Relaxed surfaces of Mg3MoN4 (Pmn21)

Miller indices refer to the conventional cell with roughly a = 6.7 Å, b = 5.8 Å, c = 5.2 Å. A slab's termination, or an adsorbate's site, needn't be the most stable one. Unless it was free, the lattice is the bulk crystal's, which may come from another functional.

A (001) slab (12 Mg, 4 Mo and 16 N atoms), relaxed in r2SCAN+rVV10 with the first 12 atoms held:
32
Lattice="5.8068 0 0 0 6.7159 0 0 0 24.795" pbc="T T F"
Mg 4.868 0 10.402
Mg 1.923 1.695 10.406
Mg 1.923 5.021 10.406
Mo 4.816 3.358 10.452
N 4.801 3.358 12.294
N 5.019 0 12.504
N 1.874 1.55 12.501
N 1.874 5.166 12.501
Mg 3.884 1.663 13.011
Mg 0.939 3.358 13.007
Mg 3.884 5.053 13.011
Mo 0.991 0 13.058
N 5.005 0 7.361
N 1.857 1.556 7.354
N 1.857 5.16 7.354
Mo 0.971 0 7.846
Mg 3.766 1.442 7.84
Mg 3.766 5.274 7.84
Mg 1.248 3.358 7.872
N 1.008 0 9.721
N 3.931 1.826 9.843
N 3.931 4.89 9.843
N 0.778 3.358 9.867
N 0.998 0 14.915
N 0.866 3.358 15.048
N 3.912 1.743 15.071
N 3.912 4.973 15.071
Mg 4.802 0 15.435
Mg 1.959 1.75 15.43
Mg 1.959 4.966 15.43
Mo 4.836 3.358 15.686
N 4.861 3.358 17.363

A (101) slab (18 Mg, 6 Mo and 24 N atoms), relaxed in r2SCAN+rVV10 with the first 18 atoms held:
48
Lattice="5.8068 0 0 0 8.5005 0 0 0 26.9311" pbc="T T F"
Mg 4.868 0.001 11.407
Mg 0.939 4.251 11.407
N 3.933 1.739 12.115
N 1.874 5.99 12.115
Mg 1.923 1.338 12.449
Mg 3.884 5.588 12.449
N 0.787 2.962 13.068
N 5.019 7.212 13.068
Mo 4.816 2.623 13.505
Mo 0.991 6.873 13.505
N 3.933 4.189 14.016
N 1.874 8.439 14.016
Mg 1.923 3.965 14.488
Mg 3.884 8.215 14.488
N 4.801 1.494 14.96
N 1.006 5.744 14.96
Mg 0.939 1.056 15.524
Mg 4.868 5.307 15.524
Mg 2.07 7.075 7.639
N 3.529 5.537 7.89
N 1.972 0.55 8.006
Mg 3.893 0.56 8.532
Mg 1.921 4.481 8.513
N 0.731 6.135 8.794
N 5.154 1.966 8.962
Mo 1.06 1.501 9.348
Mo 4.702 5.942 9.258
N 1.952 3.079 9.908
N 3.936 7.522 9.886
Mg 3.966 2.92 10.391
Mg 1.879 7.157 10.43
N 4.739 4.771 10.7
N 1.003 0.423 10.851
N 1.851 2.796 16.184
N 3.94 7.002 16.272
Mg 3.84 2.464 16.486
Mg 1.885 6.716 16.59
N 0.837 8.354 17.166
N 4.976 3.997 17.341
Mo 1.072 3.734 17.639
Mo 4.839 8.027 17.642
N 1.964 5.238 17.992
N 3.891 1.136 18.082
Mg 3.906 5.474 18.243
Mg 1.944 0.94 18.431
Mg 4.921 2.469 19.051
N 1.091 2.624 19.099
N 4.817 7.029 19.054

A (102) slab (30 Mg, 10 Mo and 40 N atoms), relaxed in r2SCAN+rVV10 with the first 33 atoms held:
80
Lattice="5.8068 0 0 0 14.4073 0 0 0 28.3079" pbc="T T F"
N 5.019 13.647 11.498
Mg 4.868 6.262 11.967
Mo 0.991 13.447 12.013
N 1.874 0.687 12.055
N 3.933 8.13 12.148
N 4.801 2.447 12.516
Mg 3.884 0.607 12.571
Mg 1.923 7.841 12.583
N 0.787 9.574 12.712
Mg 0.939 2.189 13.181
Mo 4.816 9.374 13.228
N 3.933 11.021 13.27
N 1.874 4.057 13.363
N 1.006 12.781 13.731
Mg 3.884 3.768 13.798
Mg 1.923 10.941 13.786
N 5.019 5.501 13.927
Mo 0.991 5.301 14.442
Mg 4.868 12.523 14.396
N 1.874 6.948 14.484
N 3.933 14.391 14.577
N 4.801 8.708 14.945
Mg 3.884 6.868 15.001
Mg 1.923 14.102 15.012
N 0.787 1.428 15.141
Mg 0.939 8.45 15.61
Mo 4.816 1.228 15.657
N 3.933 2.875 15.699
N 1.874 10.318 15.792
Mg 1.923 2.795 16.215
N 1.006 4.635 16.16
Mg 3.884 10.029 16.227
N 5.019 11.763 16.356
N 3.779 10.02 7.526
Mg 1.871 9.56 7.785
N 0.77 11.222 7.873
Mo 4.803 11.191 8.399
N 3.967 12.873 8.507
N 1.899 5.963 8.663
Mg 2.081 12.372 8.768
Mg 3.822 5.686 9.018
N 5.016 7.248 9.188
Mg 4.578 14.358 9.589
N 3.979 1.815 9.738
Mo 0.98 7.115 9.664
N 1.853 8.8 9.681
Mg 3.887 8.742 9.99
N 4.795 10.543 10.188
Mg 2.094 1.791 10.306
N 0.809 3.242 10.371
Mg 0.906 10.29 10.718
Mo 4.858 3.08 10.77
N 3.955 4.72 10.828
N 1.849 12.256 10.886
Mg 1.921 4.712 11.249
Mg 3.885 11.882 11.333
N 1.011 6.477 11.453
Mg 4.906 4.391 16.811
Mo 1.002 11.601 16.863
N 1.883 13.258 16.895
N 3.965 6.298 17.054
Mg 3.865 13.238 17.152
N 4.819 0.562 17.419
Mg 1.958 5.897 17.397
N 0.842 7.66 17.818
Mg 0.986 0.401 17.852
N 3.92 9.217 18.145
N 1.911 2.106 18.184
Mo 4.774 7.524 18.162
Mg 1.945 9.278 18.289
Mg 3.87 2.025 18.478
N 0.972 10.979 18.574
N 4.967 3.656 18.752
Mg 4.846 10.781 18.979
Mo 0.983 3.375 19.339
N 1.943 5.093 19.332
Mg 3.873 5.009 19.708
N 4.734 6.854 19.846
Mg 0.891 6.586 19.916
N 0.944 2.758 20.901

A (112) slab (30 Mg, 10 Mo and 40 N atoms), relaxed in r2SCAN+rVV10 with the first 32 atoms held:
80
Lattice="8.8782 0 0 -1.2823 10.2144 0 0 0 26.1939" pbc="T T F"
Mg 3.823 1.575 11.072
Mg 0.644 6.385 11.243
N 4.313 5.362 11.265
N 1.311 10.158 11.446
Mg 0.614 0.61 11.639
N 1.4 4.501 11.772
Mg 6.313 5.424 11.818
N 6.938 9.195 11.776
N 6.996 3.508 12.12
Mg 5.056 9.919 12.181
Mo 3.15 4.488 12.427
N 3.656 8.413 12.481
N 3.745 2.757 12.807
Mo 1.906 8.995 12.783
Mg 0 3.517 12.949
N 0.743 7.556 12.993
Mg 7.621 8.011 13.312
N 0.515 1.584 13.506
Mg 5.724 2.607 13.484
N 6.391 6.38 13.687
Mg 4.412 7.047 13.88
N 6.48 0.723 14.013
N 3.14 5.418 14.017
Mg 2.515 1.646 14.059
Mg 1.258 6.141 14.422
N 1.916 9.944 14.361
Mo 8.23 0.71 14.668
N -0.142 4.636 14.722
Mo 6.986 5.217 15.024
N 7.543 9.193 15.047
N 5.823 3.778 15.234
Mg 3.798 9.953 15.19
N 1.55 1.696 7.369
Mo 3.182 1.769 7.926
N 3.457 5.589 8.214
Mo 1.905 6.33 8.303
N 3.722 0.085 8.358
Mg 0.209 0.855 8.541
N 0.703 5.015 8.579
Mg 7.649 5.251 9.011
N -0.809 9.177 9.038
N 6.396 3.703 9.232
Mg 4.215 9.986 9.222
N 3.163 2.737 9.501
Mg 4.468 4.346 9.451
N 5.193 8.314 9.581
Mg 1.154 9.206 9.571
Mg 1.294 3.503 9.862
N 1.916 7.327 9.859
N -0.127 1.991 10.194
Mo 6.924 8.282 10.164
Mo 6.986 2.557 10.53
N 7.53 6.523 10.561
N 5.815 1.106 10.73
Mg 3.811 7.264 10.663
Mg 3.862 4.266 15.63
N 4.271 7.993 15.732
Mg 0.635 9.077 15.665
N 2.67 2.596 15.948
Mg 6.321 8.045 16.115
N 8.216 1.564 16.306
Mg 0.665 3.19 16.291
N 1.306 7.225 16.378
Mg 6.307 2.237 16.476
N 6.951 6.133 16.608
Mo 3.139 7.117 16.934
N 5.027 0.775 16.974
Mg -0.017 5.872 17.167
Mo 3.239 1.409 17.319
N 3.915 5.485 17.399
N 0.665 10.175 17.464
Mg 8.809 0.006 17.612
N 0.738 4.31 17.963
N 6.339 8.649 18.084
Mg 4.538 9.517 18.139
Mg 5.69 6.656 18.168
Mg 2.625 4.147 18.404
Mg 1.255 8.562 18.366
N 3.168 8.064 18.481
N 3.338 2.318 18.787

A (013) slab (42 Mg, 14 Mo and 56 N atoms), relaxed in r2SCAN+rVV10 with the first 41 atoms held:
112
Lattice="6.7159 0 0 0 18.1831 0 0 0 25.9591" pbc="T T F"
N 1.55 15.496 10.948
N 5.166 15.496 10.948
Mo 0 16.501 11.228
Mg 3.358 16.537 11.165
N 0 4.395 11.333
N 3.358 4.664 11.471
Mg 0 6.462 11.459
Mo 3.358 6.526 11.492
N 3.358 12.632 11.588
N 0 12.483 11.852
Mg 1.663 13.716 12.013
Mg 5.053 13.716 12.013
Mg 1.695 3.722 12.282
Mg 5.021 3.722 12.282
N 1.808 1.65 12.37
N 4.908 1.65 12.37
N 1.55 9.932 12.612
N 5.166 9.932 12.612
Mg 3.358 10.973 12.829
Mo 0 10.938 12.892
N 0 17.015 12.997
Mg 0 0.899 13.123
N 3.358 17.284 13.136
Mo 3.358 0.963 13.156
N 3.358 7.069 13.252
N 0 6.92 13.516
Mg 1.663 8.153 13.677
Mg 5.053 8.153 13.677
Mg 1.695 16.342 13.947
Mg 5.021 16.342 13.947
N 1.808 14.27 14.034
N 4.908 14.27 14.034
N 1.55 4.369 14.276
N 5.166 4.369 14.276
Mg 3.358 5.41 14.493
Mo 0 5.375 14.556
N 0 11.452 14.661
N 3.358 11.721 14.8
Mg 0 13.519 14.787
Mo 3.358 13.583 14.82
N 3.358 1.506 14.916
N 1.78 0.163 7.414
N 4.936 0.163 7.414
Mg 1.752 2.082 7.514
Mg 4.964 2.082 7.514
N 1.445 8.535 7.718
N 5.271 8.535 7.718
Mo 0 9.545 7.955
Mg 3.358 9.073 8.132
Mg 0 17.524 8.076
Mo 3.358 17.636 8.157
N 3.358 15.844 8.251
N 3.358 5.713 8.366
N 0 15.557 8.447
N 0 5.405 8.583
Mg 1.63 6.601 8.595
Mg 5.085 6.601 8.595
Mg 1.759 14.774 8.882
Mg 4.957 14.774 8.882
N 1.832 12.711 9.057
N 4.884 12.711 9.057
N 1.58 2.901 9.278
N 5.136 2.901 9.278
Mg 3.358 4.053 9.464
Mo 0 3.912 9.561
N 0 10.023 9.7
N 3.358 10.137 9.83
Mo 3.358 12.04 9.805
Mg 0 12.17 9.777
N 3.358 0.028 9.964
N 0 18.063 10.223
Mg 1.684 1.064 10.352
Mg 5.032 1.064 10.352
Mg 1.691 9.292 10.644
Mg 5.025 9.292 10.644
N 1.8 7.224 10.711
N 4.916 7.224 10.711
N 0 1.416 15.29
Mg 1.685 2.571 15.311
Mg 5.031 2.571 15.311
Mg 1.659 10.732 15.572
Mg 5.057 10.732 15.572
N 1.804 8.702 15.686
N 4.912 8.702 15.686
N 1.597 16.932 15.926
N 5.119 16.932 15.926
Mg 3.358 17.99 16.171
N 0 5.872 16.338
Mo 0 17.94 16.255
N 3.358 6.14 16.478
Mg 0 7.931 16.537
Mo 3.358 8.049 16.496
N 3.358 14.106 16.633
Mg 1.651 15.171 16.797
Mg 5.065 15.171 16.797
N 0 13.986 16.89
Mg 1.717 5.199 17.092
Mg 4.999 5.199 17.092
N 1.782 3.209 17.436
N 4.934 3.209 17.436
Mg 3.358 12.309 17.546
Mg 0 2.19 17.661
N 1.556 11.412 17.652
N 5.16 11.412 17.652
Mo 0 12.376 17.791
N 0 0.219 17.924
N 3.358 0.835 17.968
Mo 3.358 2.508 18.184
N 3.358 8.692 18.174
N 0 8.409 18.473
Mg 1.579 9.485 18.515
Mg 5.137 9.485 18.515
